Relaxed structures from a DFT study of Pt on Ir's site at the 1/2⟨110⟩ edge dislocation in Ir (Fm-3m)

They can include metastable forms and reference structures, such as a clean host or a free molecule. Learned potentials proposed many of the starting structures, and made any amorphous part.

The defect in the dipole's cell (Ir743Pt), relaxed in PBEsol with the first 502 atoms held:
744
Lattice="42.242 0 0 0.0701 26.5451 2.3458 0 0 9.383" pbc="T T T"
Ir 2.668 1.22 0.73
Ir 16.853 1.278 0.72
Ir 5.489 1.352 0.706
Ir 8.315 1.439 0.677
Ir 11.181 1.449 0.669
Ir 14.026 1.4 0.69
Ir 28.224 7.383 0.734
Ir 30.926 7.353 0.733
Ir 33.63 7.372 0.733
Ir 36.332 7.435 0.734
Ir 25.526 7.457 0.736
Ir 39.026 7.532 0.736
Ir 22.84 7.565 0.741
Ir 41.702 7.654 0.747
Ir 36.507 0.834 0.788
Ir 39.303 0.955 0.769
Ir 42.103 1.085 0.75
Ir 20.177 7.7 0.76
Ir 2.107 7.796 0.775
Ir 17.555 7.863 0.803
Ir 4.707 7.96 0.83
Ir 7.276 8.044 0.896
Ir 9.841 8.022 0.949
Ir 12.414 8.031 0.931
Ir 14.977 8.009 0.867
Ir 6.8 3.602 1.431
Ir 9.733 3.622 1.377
Ir 12.665 3.618 1.392
Ir 37.836 3.08 1.538
Ir 21.181 3.238 1.515
Ir 40.616 3.198 1.523
Ir 1.162 3.329 1.503
Ir 18.383 3.382 1.49
Ir 3.962 3.468 1.474
Ir 15.565 3.534 1.456
Ir 26.924 9.634 1.507
Ir 29.598 9.582 1.502
Ir 32.273 9.576 1.502
Ir 34.949 9.616 1.505
Ir 24.257 9.728 1.515
Ir 37.622 9.698 1.511
Ir 40.283 9.813 1.522
Ir 0.686 9.95 1.541
Ir 21.604 9.854 1.529
Ir 40.096 16.521 1.542
Ir 35.063 2.984 1.55
Ir 18.97 10.005 1.554
Ir 3.313 10.1 1.57
Ir 5.931 10.223 1.606
Ir 13.737 10.248 1.623
Ir 16.351 10.158 1.589
Ir 8.541 10.271 1.633
Ir 11.137 10.272 1.638
Ir 0.492 16.664 1.564
Ir 3.149 16.787 1.577
Ir 16.514 16.827 1.579
Ir 5.818 16.881 1.584
Ir 8.494 16.936 1.588
Ir 11.169 16.945 1.59
Ir 13.844 16.908 1.586
Ir 8.284 5.759 2.011
Ir 11.192 5.761 1.983
Ir 14.15 5.728 2.069
Ir 17.116 5.632 2.23
Ir 5.264 5.703 2.182
Ir 30.916 5.138 2.314
Ir 25.435 5.249 2.306
Ir 28.178 5.171 2.312
Ir 33.652 5.159 2.313
Ir 36.393 5.227 2.308
Ir 39.138 5.327 2.3
Ir 22.684 5.359 2.296
Ir 41.892 5.447 2.288
Ir 19.923 5.49 2.277
Ir 2.424 5.579 2.26
Ir 36.253 11.873 2.282
Ir 38.904 11.98 2.296
Ir 41.544 12.115 2.315
Ir 20.355 12.164 2.323
Ir 1.937 12.261 2.339
Ir 38.68 18.671 2.3
Ir 41.312 18.822 2.337
Ir 40.864 25.39 2.347
Ir 1.424 25.523 2.329
Ir 4.221 25.648 2.309
Ir 7.017 25.749 2.291
Ir 15.44 25.696 2.301
Ir 9.823 25.798 2.282
Ir 12.638 25.779 2.285
Ir 17.726 12.317 2.352
Ir 4.569 12.395 2.368
Ir 15.094 12.433 2.383
Ir 7.204 12.476 2.398
Ir 9.835 12.503 2.415
Ir 12.462 12.49 2.409
Ir 1.739 18.95 2.353
Ir 4.428 19.056 2.357
Ir 7.128 19.131 2.358
Ir 15.235 19.091 2.356
Ir 9.832 19.166 2.358
Ir 12.534 19.152 2.358
Ir 38.052 25.254 2.368
Ir 6.901 1.404 3.036
Ir 12.611 1.437 3.022
Ir 9.741 1.451 3.015
Ir 37.904 0.892 3.124
Ir 40.702 1.019 3.105
Ir 1.263 1.153 3.086
Ir 18.266 1.205 3.077
Ir 4.078 1.289 3.065
Ir 15.44 1.345 3.052
Ir 26.874 7.415 3.08
Ir 29.575 7.362 3.079
Ir 32.278 7.357 3.079
Ir 34.981 7.399 3.079
Ir 24.181 7.507 3.083
Ir 37.68 7.48 3.08
Ir 21.505 7.63 3.094
Ir 40.367 7.59 3.086
Ir 0.788 7.722 3.104
Ir 18.86 7.777 3.123
Ir 3.413 7.877 3.145
Ir 37.529 14.145 3.074
Ir 40.161 14.284 3.102
Ir 0.554 14.429 3.126
Ir 3.196 14.561 3.144
Ir 16.465 14.604 3.149
Ir 0.226 21.094 3.146
Ir 2.979 21.211 3.135
Ir 5.723 21.307 3.128
Ir 13.938 21.339 3.125
Ir 16.682 21.254 3.132
Ir 8.463 21.368 3.123
Ir 11.2 21.38 3.123
Ir 16.264 7.949 3.179
Ir 5.994 8.019 3.209
Ir 13.695 8.034 3.247
Ir 5.849 14.661 3.157
Ir 8.505 14.715 3.168
Ir 11.159 14.723 3.171
Ir 13.813 14.687 3.163
Ir 39.701 20.963 3.17
Ir 8.557 8.041 3.273
Ir 11.129 8.018 3.297
Ir 8.262 3.624 3.741
Ir 11.193 3.619 3.722
Ir 19.783 3.308 3.849
Ir 2.56 3.398 3.836
Ir 5.374 3.54 3.803
Ir 16.979 3.456 3.82
Ir 14.134 3.597 3.773
Ir 28.261 9.602 3.85
Ir 30.936 9.573 3.847
Ir 33.611 9.59 3.849
Ir 36.449 3.028 3.89
Ir 39.225 3.137 3.877
Ir 42.009 3.262 3.859
Ir 25.59 9.676 3.856
Ir 36.286 9.652 3.853
Ir 22.928 9.787 3.867
Ir 38.954 9.752 3.861
Ir 20.285 9.927 3.886
Ir 41.608 9.879 3.876
Ir 2.001 10.024 3.9
Ir 17.659 10.085 3.916
Ir 4.623 10.17 3.934
Ir 38.783 16.446 3.872
Ir 41.413 16.594 3.9
Ir 1.818 16.728 3.917
Ir 4.482 16.838 3.927
Ir 7.156 16.914 3.933
Ir 9.832 16.946 3.935
Ir 12.507 16.933 3.934
Ir 15.18 16.873 3.929
Ir 40.962 23.214 3.93
Ir 1.507 23.342 3.911
Ir 4.286 23.459 3.897
Ir 7.058 23.548 3.886
Ir 15.374 23.501 3.892
Ir 9.83 23.593 3.882
Ir 12.601 23.575 3.884
Ir 15.043 10.213 3.953
Ir 7.238 10.257 3.968
Ir 9.84 10.274 3.984
Ir 12.435 10.265 3.979
Ir 9.744 5.763 4.33
Ir 6.777 5.737 4.43
Ir 12.648 5.752 4.35
Ir 15.676 5.691 4.517
Ir 24.061 5.301 4.647
Ir 37.765 5.274 4.65
Ir 21.305 5.423 4.634
Ir 40.514 5.385 4.641
Ir 1.031 5.513 4.623
Ir 3.833 5.646 4.58
Ir 18.526 5.561 4.604
Ir 34.925 11.836 4.621
Ir 37.58 11.921 4.634
Ir 5.619 25.703 4.646
Ir 14.04 25.745 4.637
Ir 8.418 25.781 4.63
Ir 11.232 25.798 4.628
Ir 29.547 5.148 4.66
Ir 32.284 5.142 4.66
Ir 26.807 5.205 4.655
Ir 35.022 5.188 4.657
Ir 40.225 12.045 4.651
Ir 0.62 12.187 4.672
Ir 19.04 12.241 4.683
Ir 3.253 12.332 4.699
Ir 5.886 12.443 4.729
Ir 16.41 12.382 4.713
Ir 13.778 12.468 4.744
Ir 39.99 18.75 4.668
Ir 0.401 18.888 4.692
Ir 3.081 19.006 4.701
Ir 16.582 19.046 4.701
Ir 5.777 19.098 4.703
Ir 13.885 19.127 4.703
Ir 8.48 19.154 4.704
Ir 11.183 19.165 4.704
Ir 39.46 25.323 4.703
Ir 42.266 25.457 4.684
Ir 2.823 25.587 4.665
Ir 16.84 25.638 4.656
Ir 8.52 12.495 4.755
Ir 11.148 12.501 4.761
Ir 42.103 1.085 5.442
Ir 2.668 1.22 5.422
Ir 16.853 1.279 5.411
Ir 5.489 1.353 5.398
Ir 8.315 1.439 5.369
Ir 11.181 1.449 5.36
Ir 14.027 1.4 5.381
Ir 28.224 7.383 5.425
Ir 30.926 7.353 5.424
Ir 33.63 7.372 5.425
Ir 36.332 7.435 5.425
Ir 25.526 7.457 5.427
Ir 39.026 7.532 5.428
Ir 22.84 7.565 5.433
Ir 41.702 7.653 5.439
Ir 38.845 14.211 5.434
Ir 36.507 0.834 5.479
Ir 39.303 0.955 5.46
Ir 20.177 7.7 5.451
Ir 2.107 7.796 5.467
Ir 17.555 7.863 5.494
Ir 4.706 7.96 5.521
Ir 41.478 14.357 5.46
Ir 1.874 14.498 5.481
Ir 17.789 14.546 5.487
Ir 4.521 14.617 5.497
Ir 7.177 14.694 5.509
Ir 9.832 14.725 5.517
Ir 12.485 14.711 5.514
Ir 15.139 14.652 5.502
Ir 41.089 21.03 5.501
Ir 1.604 21.155 5.486
Ir 4.352 21.263 5.477
Ir 7.094 21.343 5.471
Ir 15.309 21.3 5.474
Ir 9.832 21.38 5.468
Ir 12.568 21.366 5.469
Ir 7.276 8.044 5.588
Ir 9.841 8.022 5.641
Ir 12.414 8.031 5.622
Ir 14.977 8.009 5.559
Ir 15.564 3.534 6.148
Ir 6.8 3.602 6.122
Ir 9.733 3.622 6.068
Ir 12.665 3.618 6.084
Ir 35.063 2.984 6.241
Ir 37.836 3.08 6.229
Ir 21.181 3.238 6.207
Ir 40.616 3.198 6.214
Ir 1.162 3.329 6.194
Ir 18.384 3.381 6.181
Ir 3.962 3.468 6.166
Ir 26.924 9.634 6.198
Ir 29.598 9.582 6.194
Ir 32.273 9.576 6.193
Ir 34.949 9.616 6.197
Ir 24.257 9.728 6.206
Ir 37.622 9.698 6.203
Ir 40.283 9.813 6.213
Ir 0.686 9.95 6.232
Ir 21.604 9.854 6.221
Ir 18.97 10.005 6.245
Ir 40.096 16.521 6.234
Ir 2.897 23.403 6.249
Ir 16.763 23.449 6.244
Ir 5.673 23.508 6.236
Ir 13.988 23.544 6.232
Ir 8.444 23.577 6.229
Ir 11.215 23.592 6.228
Ir 3.313 10.1 6.262
Ir 5.931 10.223 6.298
Ir 13.737 10.248 6.314
Ir 16.351 10.158 6.28
Ir 8.541 10.271 6.324
Ir 11.137 10.272 6.33
Ir 0.492 16.664 6.256
Ir 3.149 16.787 6.269
Ir 16.514 16.827 6.271
Ir 5.818 16.881 6.276
Ir 8.494 16.936 6.28
Ir 11.169 16.945 6.281
Ir 13.844 16.908 6.277
Ir 39.565 23.145 6.288
Ir 0.115 23.28 6.266
Ir 8.284 5.759 6.702
Ir 11.192 5.761 6.675
Ir 14.15 5.728 6.76
Ir 17.116 5.632 6.922
Ir 5.264 5.703 6.873
Ir 30.916 5.138 7.006
Ir 25.435 5.249 6.998
Ir 28.178 5.17 7.004
Ir 33.652 5.159 7.005
Ir 36.393 5.227 7
Ir 39.138 5.327 6.992
Ir 22.684 5.359 6.987
Ir 41.892 5.447 6.98
Ir 19.923 5.49 6.968
Ir 2.424 5.579 6.952
Ir 36.253 11.873 6.973
Ir 38.904 11.98 6.988
Ir 41.544 12.115 7.006
Ir 20.355 12.164 7.015
Ir 1.936 12.261 7.031
Ir 17.726 12.317 7.043
Ir 38.68 18.671 6.992
Ir 41.312 18.822 7.029
Ir 1.739 18.95 7.044
Ir 4.428 19.056 7.048
Ir 7.128 19.131 7.049
Ir 15.235 19.091 7.048
Ir 9.832 19.166 7.05
Ir 12.534 19.152 7.049
Ir 40.864 25.39 7.039
Ir 1.424 25.523 7.02
Ir 4.221 25.648 7.001
Ir 7.017 25.749 6.983
Ir 15.441 25.696 6.992
Ir 9.823 25.798 6.973
Ir 12.638 25.779 6.977
Ir 4.569 12.395 7.059
Ir 15.094 12.433 7.075
Ir 7.204 12.476 7.089
Ir 9.835 12.503 7.106
Ir 12.462 12.49 7.101
Ir 38.052 25.254 7.06
Ir 15.44 1.345 7.743
Ir 6.901 1.405 7.728
Ir 12.611 1.437 7.714
Ir 9.741 1.451 7.706
Ir 37.904 0.892 7.816
Ir 40.702 1.019 7.797
Ir 1.264 1.153 7.778
Ir 18.266 1.205 7.769
Ir 4.078 1.289 7.756
Ir 26.874 7.415 7.772
Ir 29.575 7.362 7.77
Ir 32.278 7.357 7.77
Ir 34.981 7.399 7.771
Ir 24.181 7.507 7.775
Ir 37.68 7.48 7.772
Ir 21.505 7.63 7.786
Ir 40.367 7.59 7.777
Ir 0.788 7.722 7.796
Ir 18.86 7.777 7.815
Ir 3.413 7.877 7.837
Ir 37.529 14.145 7.766
Ir 40.161 14.284 7.794
Ir 0.554 14.429 7.817
Ir 3.196 14.561 7.835
Ir 16.465 14.604 7.841
Ir 5.849 14.661 7.849
Ir 0.226 21.094 7.838
Ir 2.979 21.211 7.827
Ir 5.723 21.307 7.819
Ir 13.938 21.339 7.817
Ir 16.682 21.254 7.824
Ir 8.463 21.368 7.815
Ir 11.2 21.38 7.814
Ir 16.264 7.949 7.87
Ir 5.994 8.019 7.9
Ir 13.695 8.034 7.938
Ir 8.505 14.715 7.86
Ir 11.159 14.723 7.863
Ir 13.813 14.687 7.855
Ir 39.701 20.963 7.862
Ir 8.558 8.041 7.964
Ir 11.129 8.018 7.988
Ir 8.262 3.625 8.433
Ir 11.194 3.619 8.413
Ir 19.783 3.308 8.541
Ir 2.56 3.398 8.527
Ir 5.374 3.54 8.494
Ir 16.979 3.456 8.511
Ir 14.134 3.597 8.465
Ir 28.261 9.602 8.542
Ir 30.935 9.573 8.539
Ir 33.611 9.59 8.54
Ir 25.59 9.676 8.547
Ir 36.286 9.652 8.545
Ir 36.449 3.028 8.582
Ir 39.225 3.137 8.568
Ir 42.009 3.262 8.551
Ir 22.928 9.787 8.558
Ir 38.954 9.752 8.553
Ir 20.285 9.927 8.577
Ir 41.608 9.879 8.567
Ir 2.001 10.024 8.591
Ir 17.659 10.085 8.608
Ir 4.623 10.17 8.625
Ir 15.043 10.213 8.644
Ir 38.783 16.446 8.564
Ir 41.413 16.594 8.592
Ir 1.818 16.728 8.609
Ir 4.482 16.838 8.619
Ir 7.156 16.914 8.624
Ir 9.832 16.946 8.627
Ir 12.507 16.933 8.625
Ir 15.18 16.873 8.62
Ir 40.962 23.214 8.622
Ir 1.507 23.342 8.603
Ir 4.286 23.459 8.588
Ir 7.058 23.548 8.577
Ir 15.374 23.501 8.583
Ir 9.83 23.593 8.574
Ir 12.601 23.575 8.575
Ir 7.238 10.257 8.659
Ir 9.84 10.274 8.675
Ir 12.435 10.265 8.671
Ir 9.744 5.764 9.022
Ir 12.648 5.752 9.041
Ir 6.776 5.737 9.122
Ir 15.676 5.691 9.209
Ir 26.807 5.205 9.347
Ir 35.022 5.188 9.348
Ir 24.061 5.301 9.339
Ir 37.765 5.274 9.342
Ir 21.305 5.423 9.326
Ir 40.515 5.385 9.332
Ir 1.031 5.513 9.315
Ir 3.833 5.646 9.271
Ir 18.526 5.561 9.295
Ir 34.925 11.836 9.313
Ir 37.58 11.921 9.326
Ir 40.225 12.045 9.342
Ir 16.84 25.638 9.348
Ir 5.619 25.703 9.337
Ir 14.04 25.745 9.329
Ir 8.418 25.781 9.322
Ir 11.232 25.798 9.319
Ir 29.547 5.148 9.351
Ir 32.284 5.142 9.352
Ir 0.62 12.187 9.363
Ir 19.04 12.241 9.374
Ir 3.253 12.332 9.39
Ir 5.886 12.443 9.421
Ir 16.41 12.382 9.404
Ir 8.52 12.495 9.446
Ir 13.777 12.468 9.436
Ir 39.99 18.75 9.36
Ir 0.401 18.888 9.384
Ir 3.081 19.006 9.393
Ir 16.582 19.046 9.392
Ir 5.777 19.098 9.395
Ir 13.885 19.127 9.395
Ir 8.48 19.154 9.395
Ir 11.183 19.165 9.395
Ir 39.46 25.323 9.395
Ir 42.266 25.457 9.375
Ir 2.823 25.587 9.356
Ir 11.148 12.501 9.452
Ir 38.845 14.211 10.126
Ir 41.478 14.357 10.152
Ir 1.874 14.498 10.172
Ir 17.789 14.546 10.179
Ir 4.521 14.617 10.188
Ir 7.177 14.694 10.201
Ir 9.832 14.725 10.209
Ir 12.485 14.711 10.206
Ir 15.139 14.652 10.194
Ir 41.089 21.03 10.192
Ir 1.604 21.155 10.178
Ir 4.352 21.263 10.168
Ir 7.094 21.343 10.162
Ir 15.309 21.3 10.166
Ir 9.832 21.38 10.16
Ir 12.568 21.366 10.161
Ir 2.897 23.403 10.941
Ir 16.763 23.449 10.936
Ir 5.673 23.508 10.928
Ir 13.988 23.544 10.924
Ir 8.444 23.577 10.92
Ir 11.215 23.592 10.92
Ir 39.565 23.145 10.979
Ir 0.115 23.28 10.957
Ir 19.672 1.135 0.742
Ir 30.893 0.712 0.804
Ir 28.087 0.752 0.797
Ir 33.71 0.751 0.803
Ir 25.285 0.861 0.779
Ir 22.481 0.995 0.76
Ir 26.749 3 1.544
Ir 23.969 3.109 1.532
Ir 29.66 16.246 1.459
Ir 32.253 16.242 1.457
Ir 27.052 16.287 1.482
Ir 34.858 16.27 1.477
Ir 24.439 16.415 1.52
Ir 37.473 16.372 1.51
Ir 21.814 16.569 1.55
Ir 29.52 2.934 1.552
Ir 32.289 2.928 1.553
Ir 19.174 16.711 1.569
Ir 30.962 18.504 2.146
Ir 28.404 18.456 2.189
Ir 33.53 18.468 2.181
Ir 36.095 18.517 2.243
Ir 28.288 11.822 2.274
Ir 30.943 11.793 2.267
Ir 33.597 11.809 2.271
Ir 25.635 11.898 2.287
Ir 22.99 12.018 2.303
Ir 25.839 18.555 2.261
Ir 23.241 18.722 2.313
Ir 20.598 18.868 2.341
Ir 21.042 25.438 2.339
Ir 18.238 25.574 2.321
Ir 17.927 18.994 2.353
Ir 26.687 25.15 2.381
Ir 29.516 25.055 2.407
Ir 32.405 25.075 2.418
Ir 35.233 25.136 2.393
Ir 23.854 25.297 2.358
Ir 29.636 14.021 3.028
Ir 32.263 14.016 3.026
Ir 34.895 14.052 3.045
Ir 29.488 0.724 3.148
Ir 32.299 0.72 3.15
Ir 26.687 0.8 3.134
Ir 35.11 0.789 3.143
Ir 23.885 0.926 3.115
Ir 21.078 1.065 3.098
Ir 27.004 14.072 3.052
Ir 24.372 14.182 3.083
Ir 21.743 14.332 3.111
Ir 19.11 14.479 3.133
Ir 19.429 21.141 3.141
Ir 36.87 20.837 3.236
Ir 24.935 20.86 3.191
Ir 22.178 21.009 3.158
Pt 27.945 20.78 3.361
Ir 33.902 20.768 3.396
Ir 31.032 20.754 3.455
Ir 30.956 16.241 3.802
Ir 33.554 16.249 3.81
Ir 25.745 16.34 3.847
Ir 28.359 16.262 3.814
Ir 36.165 16.312 3.838
Ir 30.904 2.922 3.898
Ir 28.134 2.961 3.894
Ir 33.676 2.952 3.898
Ir 25.361 3.05 3.884
Ir 22.575 3.174 3.87
Ir 23.128 16.492 3.882
Ir 20.497 16.643 3.906
Ir 17.846 16.772 3.92
Ir 23.729 23.121 3.945
Ir 20.935 23.263 3.923
Ir 18.151 23.391 3.905
Ir 35.34 22.945 3.996
Ir 26.526 22.974 3.983
Ir 38.167 23.075 3.956
Ir 29.53 22.886 4.053
Ir 32.45 22.903 4.053
Ir 29.681 18.492 4.506
Ir 32.249 18.481 4.503
Ir 29.615 11.802 4.615
Ir 32.269 11.795 4.614
Ir 26.961 11.854 4.626
Ir 24.311 11.954 4.64
Ir 27.117 18.479 4.58
Ir 34.811 18.477 4.557
Ir 24.545 18.637 4.633
Ir 37.383 18.588 4.619
Ir 21.671 12.089 4.658
Ir 21.924 18.797 4.677
Ir 19.265 18.933 4.695
Ir 28.105 25.083 4.74
Ir 25.27 25.22 4.715
Ir 36.644 25.191 4.726
Ir 22.445 25.369 4.695
Ir 19.64 25.507 4.676
Ir 30.955 25.056 4.762
Ir 33.826 25.099 4.756
Ir 19.672 1.134 5.434
Ir 28.32 14.04 5.384
Ir 30.949 14.014 5.37
Ir 33.578 14.028 5.379
Ir 25.688 14.119 5.414
Ir 36.212 14.091 5.405
Ir 23.057 14.256 5.443
Ir 30.894 0.713 5.497
Ir 33.708 0.75 5.493
Ir 28.086 0.753 5.489
Ir 25.287 0.86 5.471
Ir 22.482 0.995 5.452
Ir 20.427 14.407 5.468
Ir 23.578 20.939 5.524
Ir 38.299 20.896 5.537
Ir 20.803 21.077 5.493
Ir 18.052 21.2 5.482
Ir 26.41 20.802 5.623
Ir 35.404 20.795 5.657
Ir 29.541 20.751 5.808
Ir 32.428 20.752 5.794
Ir 32.253 16.241 6.15
Ir 29.519 2.934 6.243
Ir 32.289 2.929 6.244
Ir 26.749 3 6.236
Ir 23.97 3.109 6.222
Ir 29.659 16.248 6.151
Ir 27.053 16.293 6.175
Ir 34.858 16.27 6.168
Ir 24.437 16.412 6.211
Ir 37.473 16.373 6.201
Ir 21.814 16.568 6.241
Ir 19.173 16.711 6.26
Ir 27.996 22.877 6.342
Ir 25.134 23.044 6.308
Ir 36.762 23.007 6.318
Ir 22.332 23.193 6.278
Ir 19.542 23.328 6.259
Ir 30.977 22.896 6.404
Ir 33.902 22.905 6.374
Ir 30.963 18.496 6.841
Ir 28.398 18.485 6.879
Ir 33.529 18.468 6.872
Ir 36.094 18.518 6.934
Ir 28.288 11.822 6.965
Ir 30.942 11.793 6.958
Ir 33.597 11.809 6.963
Ir 25.635 11.899 6.979
Ir 22.99 12.018 6.994
Ir 25.832 18.548 6.951
Ir 23.239 18.72 7.004
Ir 20.598 18.868 7.033
Ir 17.926 18.993 7.045
Ir 21.043 25.438 7.03
Ir 18.239 25.574 7.012
Ir 26.691 25.148 7.069
Ir 29.519 25.06 7.102
Ir 32.402 25.072 7.11
Ir 35.235 25.136 7.087
Ir 23.856 25.296 7.051
Ir 29.636 14.022 7.719
Ir 32.263 14.015 7.718
Ir 27.004 14.074 7.743
Ir 34.895 14.052 7.737
Ir 29.488 0.725 7.839
Ir 32.304 0.724 7.843
Ir 26.686 0.802 7.825
Ir 35.109 0.788 7.833
Ir 23.884 0.926 7.807
Ir 21.078 1.064 7.789
Ir 24.372 14.182 7.775
Ir 21.743 14.332 7.802
Ir 19.109 14.479 7.824
Ir 22.181 21.009 7.85
Ir 19.43 21.141 7.833
Ir 36.876 20.836 7.925
Ir 24.975 20.868 7.887
Ir 28.014 20.774 8.101
Ir 30.972 20.756 8.145
Ir 33.905 20.766 8.089
Ir 30.956 16.242 8.494
Ir 33.554 16.248 8.502
Ir 25.746 16.343 8.54
Ir 28.359 16.261 8.505
Ir 36.165 16.312 8.53
Ir 30.904 2.922 8.59
Ir 28.134 2.96 8.587
Ir 33.676 2.951 8.589
Ir 25.361 3.051 8.576
Ir 22.576 3.173 8.561
Ir 23.128 16.493 8.573
Ir 20.497 16.643 8.598
Ir 17.846 16.772 8.612
Ir 23.729 23.122 8.638
Ir 38.167 23.076 8.648
Ir 20.936 23.263 8.614
Ir 18.151 23.391 8.596
Ir 29.496 22.886 8.744
Ir 32.438 22.896 8.74
Ir 35.344 22.943 8.687
Ir 26.555 22.955 8.662
Ir 29.676 18.497 9.2
Ir 32.249 18.479 9.193
Ir 34.811 18.478 9.248
Ir 29.616 11.802 9.306
Ir 32.27 11.794 9.305
Ir 26.961 11.853 9.318
Ir 24.311 11.954 9.331
Ir 21.672 12.09 9.35
Ir 27.119 18.493 9.263
Ir 24.545 18.638 9.326
Ir 37.383 18.588 9.311
Ir 21.924 18.798 9.367
Ir 19.265 18.933 9.386
Ir 28.102 25.091 9.434
Ir 33.821 25.095 9.444
Ir 25.272 25.218 9.404
Ir 36.645 25.191 9.418
Ir 22.448 25.368 9.385
Ir 19.64 25.507 9.367
Ir 30.963 25.063 9.455
Ir 28.321 14.04 10.075
Ir 30.949 14.014 10.062
Ir 33.578 14.027 10.071
Ir 25.688 14.118 10.106
Ir 36.212 14.091 10.097
Ir 23.058 14.257 10.135
Ir 20.427 14.407 10.159
Ir 23.571 20.942 10.21
Ir 38.298 20.897 10.23
Ir 20.802 21.077 10.184
Ir 18.051 21.2 10.173
Ir 26.368 20.798 10.271
Ir 35.404 20.794 10.349
Ir 29.554 20.763 10.493
Ir 32.427 20.754 10.47
Ir 27.983 22.902 11.021
Ir 25.142 23.046 11.001
Ir 36.761 23.007 11.011
Ir 22.331 23.193 10.97
Ir 19.542 23.328 10.95
Ir 30.985 22.898 11.102
Ir 33.9 22.905 11.061
